Relaxed point defects in KTiNO (Pbca)

Each is one defect in a periodic cell, named by the atoms that it adds and removes. Nearby atoms may have rearranged, and its site needn't be the most stable one. Unless it was free, the lattice is the bulk crystal's, which may come from another functional.

One Ti vacancy (K32N32O32Ti31, net moment 2 μB), relaxed in r2SCAN:
127
Lattice="-11.5065 0 0 5.7532 11.3418 0 11.5065 0 -16.1021" pbc="T T T"
N 11.147 3.432 -16.039
N 8.905 9.036 -15.951
N 5.445 3.316 -15.893
N 14.739 8.934 -15.914
K 4.36 5.726 -15.218
K 10.057 5.777 -15.171
Ti 7.229 8.585 -15.188
Ti 7.057 3.005 -15.061
Ti 1.265 3.147 -15.107
Ti 13.111 8.716 -15.082
K 10.082 0.105 -15.031
O 6.472 10.094 -14.701
O 1.943 4.857 -14.559
O 12.543 10.434 -14.488
O 7.733 4.656 -14.449
K 2.818 0.203 -14.348
O 1.04 2.202 -13.639
O 7.523 7.566 -13.576
O 6.869 1.928 -13.484
O 13.261 7.675 -13.512
K 10.339 8.589 -13.381
K 4.083 3.124 -13.274
K 9.889 3.093 -13.295
K 4.568 8.57 -13.32
Ti 1.469 5.866 -13.063
Ti 6.896 0.145 -13.013
Ti 7.239 5.805 -13.047
N 5.45 5.541 -12.591
N 11.188 5.605 -12.598
N 2.859 11.125 -12.187
N 11.035 11.143 -12.007
N 2.582 5.463 -11.619
N 8.322 5.478 -11.562
N 7.553 11.234 -11.571
N 6.331 11.204 -11.54
Ti 4.327 5.842 -11.155
Ti -1.455 0.159 -11.116
K 1.199 2.93 -11.139
Ti 10.083 5.857 -11.138
Ti 3.789 0.161 -11.001
K 6.983 3.062 -10.96
K 7.382 8.386 -10.958
K 1.675 8.564 -10.981
O -1.59 1.94 -10.687
O 4.488 7.668 -10.629
O 10.226 7.673 -10.603
O 3.8 1.941 -10.549
O -0.904 4.727 -9.695
O 4.834 4.711 -9.711
O 4.025 10.512 -9.583
O 9.535 10.452 -9.498
K -4.406 0.026 -9.183
Ti -1.473 3.031 -9.116
K 1.481 5.667 -9.06
Ti 4.465 8.716 -9.067
Ti 4.182 3.072 -9.048
K 7.243 5.634 -8.979
Ti 10.176 8.704 -9.033
K 7.031 11.311 -8.784
N -3.107 3.209 -8.27
N 6.147 8.808 -8.334
N 0.351 8.961 -8.322
N -0.211 2.339 -7.963
N 5.515 2.337 -7.999
N 2.676 3.41 -8.041
N 9.011 7.992 -7.788
N 3.224 8.125 -7.832
Ti -4.388 2.569 -7.083
K 4.248 5.677 -7.07
Ti 1.547 8.3 -7.054
Ti 1.342 2.653 -6.991
K -1.468 5.563 -7.016
Ti 7.335 8.232 -7.023
K 4.309 11.314 -6.997
K 10.149 11.325 -7.011
O -3.815 0.885 -6.488
O 0.93 6.615 -6.498
O 1.997 0.994 -6.395
O 6.655 6.586 -6.437
O -4.524 3.673 -5.568
O 7.384 9.406 -5.563
O 0.985 3.713 -5.493
O 1.612 9.356 -5.505
K -1.679 2.696 -5.089
K 4.097 2.725 -5.136
K -1.172 8.343 -5.099
K 4.554 8.317 -5.077
Ti -4.373 5.476 -4.981
Ti 1.345 5.507 -5.006
Ti 1.461 11.17 -4.98
Ti 7.223 11.202 -4.966
N 3.122 5.746 -4.578
N -6.028 0.244 -4.527
N -0.281 0.25 -4.519
N -2.645 5.928 -4.504
N -5.528 5.759 -3.572
N 0.239 5.903 -3.579
N -3.156 0.129 -3.549
N 2.591 0.145 -3.536
Ti 4.201 5.482 -3.093
Ti -1.52 5.568 -3.075
Ti -1.382 11.211 -3.078
Ti 4.377 11.211 -3.068
K -4.605 2.605 -2.9
K -4.068 8.278 -2.903
K 1.641 8.378 -2.865
K 1.216 2.673 -2.841
O -1.864 3.783 -2.559
O -7.583 3.738 -2.459
O -1.069 9.436 -2.543
O 4.733 9.439 -2.53
O 3.674 6.707 -1.771
O -6.648 1.02 -1.698
O -0.911 1.019 -1.654
O -1.963 6.708 -1.644
K -4.303 5.444 -1.081
Ti 4.465 8.269 -1.062
Ti -7.339 2.599 -0.95
Ti -1.599 2.672 -1.042
K 1.34 5.667 -1.023
Ti -1.326 8.38 -0.991
K -4.3 11.235 -1.041
K 1.37 11.29 -0.926
N -5.464 7.743 -0.293
N -8.937 2.315 -0.1
N -3.203 2.335 -0.142
N 0.29 8.062 -0.104
